Relaxed structures from a DFT study of these cases:
- an O vacancy with added N near the interface of amorphous Al2O3 on amorphous In3GaZn2O8
- an O vacancy near the interface of amorphous Al2O3 on amorphous In3GaZn2O8

They can include metastable forms and reference structures, such as a clean host or a free molecule. Learned potentials proposed many of the starting structures, and made any amorphous part.

A periodic cell (Al52Ga10In30NO157Zn20, charge +1), relaxed in r2SCAN:
270
Lattice="11 0 0 0 11 0 0 0 26.1985" pbc="T T T"
O 7.523 9.488 0.242
O 0.3 10.076 0.212
In 8.208 3.526 0.423
O 5.522 7.183 0.63
In 2.543 3.761 0.655
Zn 6.921 0.247 0.815
Zn 3.567 0.348 0.77
O 9.216 5.186 1.01
Ga 5.717 5.294 1.054
In 3.444 7.467 1.098
In 9.375 9.108 1.083
O 5.965 3.19 1.16
O 1.291 7.742 1.151
O 3.843 5.231 1.423
In 0.081 6.031 1.422
Zn 0.033 2.428 1.631
O 9.166 2.242 1.716
O 3.255 9.683 1.736
O 3.281 2.041 1.911
Zn 1.319 9.718 1.956
O 1.025 3.99 2.268
O 5.844 0.115 2.437
O 9.443 7.495 2.414
O 0.852 0.796 2.564
O 8.848 10.519 2.582
Zn 8.454 5.733 2.719
In 5.319 2.123 2.807
O 6.518 5.644 2.762
O 3.926 7.276 3.16
Zn 4.126 5.205 3.423
Ga 10.319 0.098 3.516
Ga 2.333 1.537 3.469
Zn 8.866 2.736 3.542
O 0.571 6.519 3.621
O 0.241 9.445 3.638
In 4.289 9.464 3.557
O 7.156 1.975 3.945
O 9.44 4.514 4.018
Ga 10.198 7.743 4.125
O 4.706 3.539 4.22
O 6.154 8.931 4.215
In 7.268 10.704 4.153
O 3.559 0.383 4.273
In 0.649 4.444 4.321
Zn 2.314 7.134 4.296
O 10.04 1.51 4.615
In 6.425 6.899 4.581
O 2.655 5.301 4.83
O 1.771 2.582 4.879
O 8.549 7.139 5.024
O 2.967 8.725 5.227
Zn 1.196 9.494 5.366
In 6.331 2.883 5.638
O 8.853 10.166 5.582
O 6.859 4.998 5.688
O 10.864 8.103 5.909
Zn 4.324 0.497 6.045
O 6.362 0.495 5.997
In 8.965 5.011 6.064
In 3.168 3.877 6.162
O 0.109 4.835 6.322
O 5.183 6.946 6.29
In 9.158 1.046 6.481
Zn 1.195 1.582 6.511
O 4.534 2.369 6.619
O 8.154 2.961 6.765
In 8.894 8.419 6.855
O 1.245 10.653 6.856
Zn 0.407 6.566 7.064
In 3.899 8.267 7.129
Zn 5.876 5.481 7.323
O 10.643 1.905 7.552
O 4.311 10.314 7.63
O 2.133 2.853 7.715
O 9.378 6.441 7.664
O 1.807 7.755 7.875
O 7.186 8.758 8.008
In 6.44 10.772 8.015
O 4.193 4.718 8.08
Ga 0.952 9.466 8.2
O 8.362 0.568 8.406
In 4.005 2.561 8.694
O 10.199 9.171 8.796
O 5.957 1.723 8.93
In 7.8 2.784 8.866
O 6.854 4.83 8.928
In 0.387 3.032 9.067
Zn 8.663 5.613 9.259
O 4.382 8.04 9.257
O 9.472 3.869 9.728
Zn 2.33 7.496 9.812
O 1.825 9.668 9.829
In 6.589 8.172 9.921
In 3.953 10.137 9.863
O 3.232 1.118 10.015
In 4.862 5.202 10.048
In 9.275 0.085 10.184
O 6.075 10.213 10.228
Ga 10.2 8.063 10.339
O 10.827 1.4 10.446
O 1.813 3.714 10.394
O 8.545 7.211 10.427
Zn 1.448 0.42 10.644
O 0.574 6.913 10.622
O 4.635 3.258 10.729
Zn 5.981 1.7 10.933
O 7.974 1.706 10.909
O 3.246 6.288 11.067
O 6.066 6.488 11.167
Ga 2.988 2.669 11.523
O 9.9 9.53 11.527
In 1.46 5.298 11.815
In 9.323 2.948 11.86
O 3.758 9.519 11.982
Zn 7.931 6.403 12.158
O 2.093 1.202 12.316
In 4.539 7.488 12.273
O 10.838 4.089 12.531
O 5.323 1.229 12.679
O 8.031 4.553 12.691
O 6.298 8.59 12.685
Zn 5.566 10.351 12.682
O 2.838 3.974 12.828
O 10.015 1.401 13.348
Ga 9.961 8.957 13.299
O 8.735 7.572 13.515
Ga 0.846 1.328 13.612
In 2.49 9.436 13.621
O 0.647 8.322 13.704
O 3.471 7.529 13.987
O 1.153 5.627 14.08
Ga 5.884 1.951 14.242
O 5.57 3.834 14.212
Al 0.229 4.158 14.219
Al 7.301 4.18 14.218
Zn 3.773 4.508 14.296
O 7.687 2.462 14.553
In 7.204 8.601 14.574
O 1.298 10.844 14.582
O 6.368 10.54 14.661
O 1.047 2.718 14.768
O 9.396 9.908 14.827
Al 0.778 7.069 14.95
In 9.15 1.076 15.251
O 7.462 5.494 15.457
N 10.129 4.455 15.701
O 3.148 9.398 15.697
O 4.088 5.755 15.848
Al 3.703 7.655 15.816
O 10.264 7.278 15.913
O 5.704 7.627 15.891
O 5.208 1.568 15.964
Al 9.083 5.973 16.204
O 1.976 6.954 16.213
Al 6.122 0.06 16.311
O 2.931 3.559 16.348
Al 9.792 8.97 16.326
Al 1.866 10.483 16.27
Al 5.812 5.821 16.384
Al 1.218 2.582 16.561
Al 2.448 5.27 16.612
O 8.116 8.421 16.648
O 0.419 4.412 16.662
O 7.813 0.384 16.805
O 10.401 1.967 16.833
O 2.113 1.105 16.866
O 0.306 9.729 16.936
Al 4.476 2.869 16.974
O 5.68 4.177 17.24
Al 9.632 3.516 17.381
O 5.495 9.797 17.363
Al 6.552 8.253 17.486
O 7.957 2.878 17.844
O 8.842 5.185 17.794
O 3.865 7.71 17.852
O 6.581 6.402 17.975
Al 7.176 4.452 18.189
O 2.597 10.223 18.21
Al 4.089 9.369 18.337
Al 7.859 1.211 18.364
O 2.371 5.31 18.37
O 4.163 2.051 18.48
O 1.392 2.665 18.626
Al 2.515 1.124 18.702
Al 0.826 9.638 18.67
Al 2.651 6.963 18.914
O 10.199 3.515 19.149
O 6.401 0.604 19.156
O 1.286 8.012 19.154
O 6.78 8.56 19.246
Al 1.078 4.386 19.253
O 10.131 9.139 19.272
O 9.28 0.898 19.37
Al 10.845 1.857 19.435
O 0.805 0.273 19.478
O 0.013 5.782 19.482
Al 7.155 6.839 19.723
O 7.41 4.758 19.928
Al 9.365 5.08 19.88
Al 10.614 7.478 19.919
Al 5.023 1.573 19.991
O 8.871 6.856 20.03
O 4.479 9.375 20.134
Al 6.319 10.008 20.303
Al 9.412 10.372 20.27
O 3.279 0.919 20.413
O 3.374 6.769 20.512
O 1.841 4.3 20.918
O 5.866 6.426 20.887
O 5.855 2.854 20.987
O 7.911 10.238 21.077
O 0.437 1.954 21.178
Al 6.078 4.664 21.346
Al 4.757 7.793 21.286
Al 0.929 0.241 21.431
O 5.503 0.389 21.381
O 2.021 9.843 21.514
Al 3.738 10.51 21.478
O 9.771 4.676 21.588
O 0.073 7.487 21.633
Al 2.904 5.531 21.667
O 10.379 10.462 21.71
O 6.101 8.817 21.961
Al 1.319 3.097 22.115
O 4.316 4.606 22.227
Al 6.461 1.691 22.324
Al 1.63 8.19 22.388
Al 0.021 5.792 22.503
O 3.552 8.265 22.573
O 8.123 2.313 22.689
Al 7.485 9.598 22.668
O 7.123 4.877 22.846
O 1.8 6.322 22.783
O 2.72 2.447 23.024
Al 8.77 4.132 22.96
O 0.55 4.061 23.32
O 3.917 10.92 23.291
O 0.97 0.481 23.384
Al 10.395 10.04 23.409
Al 4.101 3.428 23.535
O 8.925 8.933 23.46
O 6.948 0.101 23.554
O 5.536 2.404 23.7
O 9.731 5.907 23.747
Al 2.598 0.881 23.877
O 0.694 8.859 23.856
O 4.928 6.436 24.101
Al 4.073 7.911 24.211
Al 8.527 1.568 24.273
Al 6.486 5.779 24.25
Al 9.175 7.406 24.411
Al 5.346 10.808 24.353
O 9.794 0.352 24.557
O 9.288 3.378 24.601
O 7.48 7.145 24.835
O 5.315 9.103 24.814
Al 0.02 3.859 24.972
O 3.965 3.398 25.315
O 2.746 8.052 25.34
Al 0.477 0.616 25.374
O 2.291 0.608 25.548
Al 5.638 2.582 25.606
O 6.547 4.631 25.597
Al 0.955 8.424 25.62
O 7.417 1.792 25.656
O 5.135 0.766 25.835
O 10.205 7.779 25.786
Al 6.483 8.233 25.834
O 0.409 2.339 25.863
O 0.981 4.962 25.96

A periodic cell (Al52Ga10In30NO157Zn20, net moment 1 μB), relaxed in r2SCAN:
270
Lattice="11 0 0 0 11 0 0 0 26.1985" pbc="T T T"
O 0.341 10.067 0.217
O 7.545 9.472 0.256
In 8.244 3.513 0.41
O 5.546 7.158 0.631
In 2.558 3.745 0.656
Zn 6.942 0.235 0.826
Zn 3.604 0.338 0.787
O 9.229 5.18 1.018
Ga 5.736 5.268 1.059
In 3.471 7.453 1.113
In 9.399 9.106 1.099
O 5.979 3.191 1.162
O 1.32 7.731 1.168
O 3.858 5.217 1.427
In 0.094 6.027 1.436
Zn 0.051 2.417 1.64
O 9.182 2.236 1.723
O 3.28 9.672 1.746
O 3.299 2.037 1.919
Zn 1.345 9.717 1.968
O 1.042 3.976 2.279
O 5.855 0.11 2.439
O 9.451 7.486 2.423
O 0.87 0.787 2.572
O 8.858 10.52 2.583
Zn 8.465 5.721 2.729
In 5.337 2.119 2.808
O 6.532 5.633 2.765
O 3.942 7.263 3.174
Zn 4.136 5.193 3.431
Ga 10.332 0.09 3.522
Ga 2.346 1.541 3.478
Zn 8.876 2.731 3.548
O 0.581 6.511 3.625
O 0.25 9.437 3.639
In 4.296 9.457 3.576
O 7.168 1.969 3.947
O 9.45 4.507 4.027
Ga 10.202 7.731 4.135
O 4.721 3.529 4.213
O 6.167 8.92 4.21
In 7.275 10.7 4.162
O 3.562 0.377 4.277
In 0.66 4.436 4.327
Zn 2.322 7.125 4.305
O 10.052 1.504 4.614
In 6.433 6.888 4.586
O 2.667 5.292 4.835
O 1.781 2.582 4.887
O 8.554 7.131 5.029
O 2.96 8.725 5.226
Zn 1.191 9.491 5.381
In 6.327 2.881 5.639
O 8.858 10.163 5.582
O 6.866 4.997 5.692
O 10.862 8.098 5.91
O 6.35 0.485 5.986
Zn 4.317 0.507 6.053
In 8.974 4.99 6.079
In 3.159 3.893 6.2
O 0.125 4.847 6.316
O 5.166 6.931 6.277
In 9.18 1.042 6.487
Zn 1.187 1.595 6.52
O 4.53 2.377 6.619
O 8.145 2.949 6.752
In 8.895 8.411 6.864
O 1.185 10.663 6.862
Zn 0.405 6.569 7.079
In 3.903 8.264 7.13
Zn 5.877 5.482 7.328
O 10.629 2.002 7.517
O 4.305 10.307 7.615
O 2.139 2.833 7.729
O 9.38 6.428 7.67
O 1.806 7.765 7.864
O 7.175 8.737 7.998
In 6.443 10.758 8.001
O 4.189 4.719 8.081
Ga 0.945 9.472 8.214
O 8.375 0.544 8.389
In 4.006 2.551 8.709
O 10.191 9.152 8.791
O 5.963 1.71 8.906
In 7.797 2.768 8.857
O 6.849 4.822 8.921
In 0.401 3.017 9.11
O 4.387 8.044 9.246
Zn 8.659 5.593 9.268
O 9.459 3.844 9.71
Zn 2.311 7.512 9.809
O 1.827 9.652 9.835
In 6.578 8.172 9.931
In 3.964 10.115 9.872
O 3.27 1.083 10.012
In 4.856 5.188 10.058
In 9.28 0.067 10.181
O 6.086 10.22 10.198
Ga 10.179 8.045 10.338
O 10.868 1.334 10.377
O 1.898 3.718 10.362
O 8.522 7.199 10.419
O 0.557 6.899 10.592
Zn 1.504 0.427 10.665
O 4.67 3.237 10.723
Zn 5.976 1.609 10.915
O 7.968 1.664 10.881
O 3.234 6.308 11.042
O 6.031 6.494 11.161
O 9.861 9.504 11.521
Ga 3.036 2.716 11.566
In 1.476 5.299 11.798
In 9.244 2.95 11.869
O 3.727 9.522 12.004
Zn 7.875 6.393 12.152
O 2.112 1.267 12.323
In 4.494 7.475 12.299
O 10.909 3.978 12.352
O 7.947 4.53 12.584
O 5.256 1.218 12.663
O 6.259 8.575 12.66
O 2.925 4.065 12.83
Zn 5.51 10.34 12.779
O 10.017 1.396 13.284
Ga 9.914 8.96 13.304
O 8.697 7.556 13.516
Ga 0.833 1.416 13.589
O 0.621 8.378 13.719
In 2.456 9.47 13.65
O 0.964 5.668 13.971
O 3.415 7.545 14.012
Al 0.036 4.204 14.078
Ga 5.83 2.032 14.183
O 5.651 3.88 14.234
Al 7.495 4.186 14.273
O 7.64 2.358 14.407
Zn 3.826 4.498 14.369
In 7.101 8.494 14.581
O 1.305 10.945 14.587
O 0.985 2.87 14.703
O 6.314 10.443 14.669
N 9.393 4.503 14.845
O 9.397 9.932 14.815
Al 0.738 7.077 14.927
In 9.104 1.083 15.182
O 7.207 5.748 15.301
O 3.043 9.392 15.736
O 10.201 7.276 15.842
O 5.206 1.565 15.923
O 4.027 5.774 15.907
Al 8.927 6.01 15.865
Al 3.62 7.645 15.861
O 5.587 7.704 15.96
O 1.899 6.887 16.215
Al 6.12 0.064 16.284
O 2.992 3.532 16.295
Al 9.754 8.97 16.303
Al 1.799 10.533 16.284
Al 5.747 5.869 16.385
Al 1.214 2.654 16.463
O 10.357 2.102 16.632
O 8.064 8.467 16.616
Al 2.36 5.202 16.703
O 7.803 0.404 16.787
O 2.013 1.156 16.905
Al 4.526 2.874 16.954
O 0.261 9.74 16.957
O 0.633 4.307 17.05
O 5.726 4.186 17.206
Al 9.766 3.572 17.437
O 8.861 5.138 17.422
O 5.478 9.862 17.408
Al 6.521 8.29 17.492
O 8.025 2.883 17.856
O 3.829 7.764 17.877
O 6.611 6.416 17.96
Al 7.255 4.466 18.094
O 2.568 10.276 18.235
Al 7.895 1.224 18.349
Al 4.065 9.42 18.353
O 4.19 2.048 18.46
O 2.528 5.317 18.46
Al 2.522 1.156 18.729
Al 0.81 9.637 18.693
O 1.409 2.589 18.867
Al 2.687 6.978 18.963
Al 1.093 4.386 19.1
O 6.45 0.619 19.18
O 10.168 3.505 19.213
O 1.304 8.014 19.175
O 6.804 8.564 19.25
O 10.13 9.108 19.298
O 9.312 0.897 19.372
O 0.006 5.764 19.452
O 0.76 0.22 19.596
Al 10.867 1.868 19.583
Al 7.19 6.829 19.688
O 7.49 4.77 19.856
Al 10.642 7.454 19.922
Al 5.057 1.573 19.974
Al 9.41 5.055 20
O 8.9 6.827 20.051
O 4.507 9.389 20.15
Al 6.356 10.021 20.295
Al 9.459 10.373 20.283
O 3.333 0.912 20.415
O 3.401 6.807 20.565
O 1.805 4.345 20.926
O 5.905 6.418 20.869
O 5.895 2.868 20.969
O 7.946 10.237 21.083
O 0.403 1.921 21.32
Al 6.108 4.668 21.323
Al 4.799 7.796 21.303
O 5.545 0.398 21.401
Al 0.924 0.205 21.497
Al 3.77 10.513 21.495
O 0.133 7.437 21.637
O 2.055 9.845 21.568
O 9.816 4.647 21.667
Al 2.918 5.525 21.665
O 10.381 10.419 21.767
O 6.141 8.811 21.978
Al 1.349 3.118 22.111
O 4.337 4.596 22.215
Al 6.478 1.711 22.306
Al 1.677 8.172 22.408
Al 0.094 5.771 22.558
O 3.601 8.288 22.598
O 8.142 2.293 22.701
Al 7.529 9.587 22.668
O 7.156 4.867 22.833
O 1.869 6.325 22.837
O 2.742 2.424 23.016
Al 8.784 4.085 22.994
O 3.958 10.926 23.311
O 0.626 4.065 23.361
O 0.994 0.426 23.46
Al 4.117 3.417 23.525
O 8.942 8.901 23.491
Al 10.414 9.999 23.459
O 7.012 0.092 23.59
O 5.563 2.404 23.695
O 9.802 5.898 23.801
Al 2.63 0.873 23.901
O 0.712 8.81 23.877
O 4.964 6.429 24.096
Al 6.514 5.76 24.246
Al 4.107 7.902 24.225
Al 8.495 1.477 24.269
Al 9.208 7.383 24.444
Al 5.387 10.798 24.365
O 9.803 0.32 24.591
O 9.313 3.361 24.614
O 5.351 9.093 24.83
O 7.513 7.11 24.86
Al 0.038 3.859 24.986
O 3.982 3.392 25.308
Al 0.508 0.611 25.379
O 2.783 8.046 25.36
O 2.329 0.631 25.579
Al 5.661 2.588 25.604
O 6.562 4.597 25.581
Al 0.988 8.408 25.64
O 7.433 1.781 25.67
O 5.164 0.764 25.84
O 10.229 7.774 25.821
Al 6.514 8.211 25.844
O 0.431 2.336 25.875
O 0.998 4.96 25.985

A periodic cell (Al52Ga10In30NO157Zn20, charge +2, net moment 1 μB), relaxed in r2SCAN:
270
Lattice="11 0 0 0 11 0 0 0 26.1985" pbc="T T T"
O 7.523 9.485 0.247
O 0.3 10.074 0.217
In 8.228 3.515 0.42
In 2.552 3.773 0.648
O 5.541 7.184 0.656
Zn 6.906 0.24 0.8
Zn 3.566 0.351 0.761
O 9.213 5.179 1.035
Ga 5.73 5.292 1.059
In 3.458 7.469 1.1
In 9.379 9.112 1.07
O 5.977 3.194 1.171
O 1.303 7.745 1.157
O 3.854 5.234 1.437
In 0.072 6.048 1.398
Zn 0.051 2.44 1.615
O 9.188 2.236 1.73
O 3.26 9.69 1.738
O 3.3 2.045 1.913
Zn 1.325 9.707 1.952
O 1.043 3.992 2.268
O 9.432 7.504 2.417
O 5.854 0.106 2.451
O 0.867 0.804 2.561
O 8.854 10.516 2.584
Zn 8.454 5.732 2.735
In 5.333 2.124 2.808
O 6.513 5.637 2.79
O 3.929 7.29 3.176
Zn 4.134 5.203 3.426
Ga 10.336 0.103 3.487
Ga 2.35 1.538 3.457
Zn 8.892 2.723 3.551
O 0.571 6.532 3.619
O 0.249 9.449 3.643
In 4.284 9.472 3.556
O 7.173 1.972 3.95
O 9.451 4.502 4.031
Ga 10.194 7.753 4.117
In 7.272 10.689 4.131
O 4.712 3.531 4.242
O 3.572 0.392 4.284
In 0.659 4.467 4.303
Zn 2.311 7.146 4.294
O 6.125 8.942 4.289
O 10.063 1.475 4.645
In 6.414 6.895 4.582
O 2.661 5.306 4.829
O 1.784 2.586 4.872
O 8.541 7.111 5.024
O 2.933 8.752 5.243
Zn 1.167 9.511 5.391
In 6.347 2.873 5.643
O 8.827 10.115 5.573
O 6.867 4.972 5.728
O 10.85 8.098 5.909
Zn 4.365 0.493 6.036
O 6.419 0.529 6.022
In 3.181 3.863 6.141
In 8.983 5.008 6.064
O 0.136 4.843 6.318
O 5.144 6.893 6.275
In 9.118 0.977 6.461
Zn 1.137 1.626 6.455
O 4.535 2.36 6.632
O 8.206 2.95 6.775
In 8.883 8.384 6.856
O 1.009 10.721 6.863
Zn 0.418 6.572 7.061
In 3.903 8.262 7.115
Zn 5.857 5.463 7.335
O 10.572 2.16 7.41
O 4.319 10.308 7.607
O 2.092 2.799 7.713
O 9.383 6.418 7.672
O 1.797 7.782 7.859
O 7.171 8.737 7.988
In 6.459 10.761 8.024
O 4.163 4.684 8.079
Ga 0.915 9.473 8.208
O 8.402 0.572 8.406
In 4.01 2.537 8.697
O 10.175 9.147 8.804
O 5.975 1.713 8.933
In 7.804 2.776 8.878
O 6.836 4.816 8.926
In 0.387 3.075 9.115
O 4.391 8.024 9.231
Zn 8.649 5.604 9.264
O 9.461 3.861 9.75
Zn 2.313 7.508 9.804
O 1.84 9.65 9.807
In 6.584 8.151 9.907
In 3.975 10.108 9.857
O 3.276 1.088 10.005
In 4.828 5.198 10.057
In 9.266 0.07 10.217
O 10.891 1.312 10.233
O 6.101 10.199 10.202
Ga 10.185 8.051 10.348
O 1.848 3.745 10.385
O 8.53 7.2 10.427
Zn 1.503 0.408 10.628
O 0.56 6.901 10.607
O 4.637 3.247 10.726
Zn 5.972 1.66 10.931
O 7.985 1.696 10.915
O 3.233 6.307 11.056
O 6.052 6.48 11.159
Ga 2.998 2.703 11.546
O 9.896 9.523 11.532
In 1.451 5.321 11.829
In 9.239 2.978 11.934
O 3.759 9.517 11.979
Zn 7.902 6.44 12.175
O 2.072 1.242 12.283
In 4.538 7.48 12.283
O 10.851 4.032 12.509
O 5.321 1.221 12.679
O 8.012 4.586 12.712
O 6.296 8.579 12.694
Zn 5.546 10.338 12.732
O 2.852 4.016 12.831
O 10.008 1.379 13.313
Ga 9.956 8.97 13.313
O 8.733 7.584 13.522
Ga 0.84 1.337 13.601
In 2.486 9.424 13.623
O 0.641 8.332 13.704
O 1.094 5.649 14.029
O 3.464 7.519 13.987
Ga 5.888 1.947 14.242
O 5.564 3.825 14.216
Al 0.214 4.16 14.207
Al 7.286 4.193 14.239
Zn 3.77 4.497 14.332
O 7.701 2.467 14.514
In 7.2 8.598 14.592
O 1.313 10.858 14.565
O 6.359 10.539 14.665
O 1.044 2.726 14.756
O 9.395 9.918 14.837
Al 0.759 7.073 14.946
In 9.152 1.077 15.248
O 7.454 5.505 15.466
N 10.12 4.459 15.694
O 3.142 9.395 15.689
Al 3.698 7.654 15.822
O 4.091 5.761 15.861
O 10.256 7.286 15.917
O 5.7 7.633 15.898
O 5.215 1.573 15.963
Al 9.081 5.976 16.212
O 1.968 6.939 16.193
Al 6.119 0.062 16.32
O 2.934 3.565 16.334
Al 9.79 8.978 16.341
Al 1.869 10.49 16.265
Al 5.81 5.832 16.403
Al 1.213 2.584 16.554
O 0.413 4.412 16.649
Al 2.454 5.272 16.626
O 8.111 8.432 16.653
O 7.811 0.392 16.8
O 10.398 1.97 16.814
O 2.115 1.112 16.856
O 0.31 9.736 16.929
Al 4.48 2.873 16.975
O 5.682 4.181 17.244
Al 9.633 3.518 17.381
O 5.49 9.8 17.368
Al 6.551 8.26 17.498
O 7.958 2.879 17.84
O 8.843 5.186 17.796
O 3.853 7.714 17.849
O 6.582 6.41 17.985
Al 7.179 4.452 18.196
O 2.598 10.229 18.202
Al 4.086 9.371 18.345
Al 7.86 1.213 18.364
O 2.372 5.312 18.377
O 4.162 2.055 18.477
O 1.39 2.667 18.619
Al 2.515 1.127 18.698
Al 0.827 9.641 18.665
Al 2.65 6.965 18.925
O 10.2 3.515 19.149
O 6.402 0.608 19.155
O 1.287 8.016 19.154
Al 1.08 4.385 19.259
O 6.783 8.566 19.254
O 10.13 9.14 19.261
O 9.284 0.898 19.366
Al 10.847 1.858 19.441
O 0.808 0.274 19.476
O 0.016 5.782 19.486
Al 7.159 6.844 19.732
O 7.413 4.76 19.933
Al 9.367 5.082 19.885
Al 10.616 7.48 19.919
Al 5.023 1.578 19.99
O 8.876 6.858 20.033
O 4.481 9.377 20.138
Al 6.322 10.014 20.308
Al 9.414 10.37 20.266
O 3.282 0.92 20.41
O 3.379 6.771 20.517
O 1.85 4.297 20.919
O 5.872 6.431 20.896
O 5.853 2.86 20.988
O 7.915 10.242 21.081
O 0.443 1.952 21.179
Al 4.761 7.797 21.291
Al 0.933 0.238 21.428
O 5.507 0.395 21.384
Al 6.081 4.668 21.351
O 2.029 9.844 21.52
Al 3.742 10.515 21.479
O 9.774 4.676 21.591
O 0.078 7.489 21.633
Al 2.909 5.532 21.672
O 10.385 10.456 21.706
O 6.102 8.825 21.969
Al 1.328 3.094 22.115
O 4.321 4.614 22.238
Al 6.461 1.7 22.32
Al 1.635 8.187 22.39
Al 0.025 5.791 22.503
O 3.556 8.258 22.58
O 8.125 2.311 22.689
Al 7.493 9.598 22.671
O 1.802 6.32 22.786
O 7.128 4.874 22.851
O 2.726 2.444 23.029
Al 8.773 4.123 22.961
O 0.558 4.058 23.317
O 3.924 10.918 23.294
O 0.97 0.479 23.388
Al 10.4 10.036 23.405
Al 4.105 3.427 23.539
O 8.932 8.928 23.465
O 6.962 0.104 23.565
O 5.542 2.404 23.706
O 9.743 5.902 23.755
Al 2.601 0.876 23.876
O 0.699 8.857 23.86
O 4.938 6.437 24.133
Al 4.08 7.912 24.215
Al 8.514 1.546 24.267
Al 6.496 5.774 24.256
Al 9.185 7.401 24.412
Al 5.353 10.808 24.354
O 9.793 0.344 24.558
O 9.29 3.373 24.604
O 7.492 7.138 24.846
O 5.32 9.104 24.824
Al 0.022 3.857 24.963
O 3.974 3.402 25.322
O 2.755 8.053 25.349
Al 0.476 0.615 25.365
O 2.291 0.603 25.548
Al 5.649 2.59 25.609
O 6.557 4.623 25.604
Al 0.965 8.424 25.619
O 7.423 1.789 25.665
O 5.143 0.768 25.841
O 10.217 7.763 25.795
Al 6.489 8.226 25.835
O 0.416 2.339 25.857
O 0.979 4.961 25.961
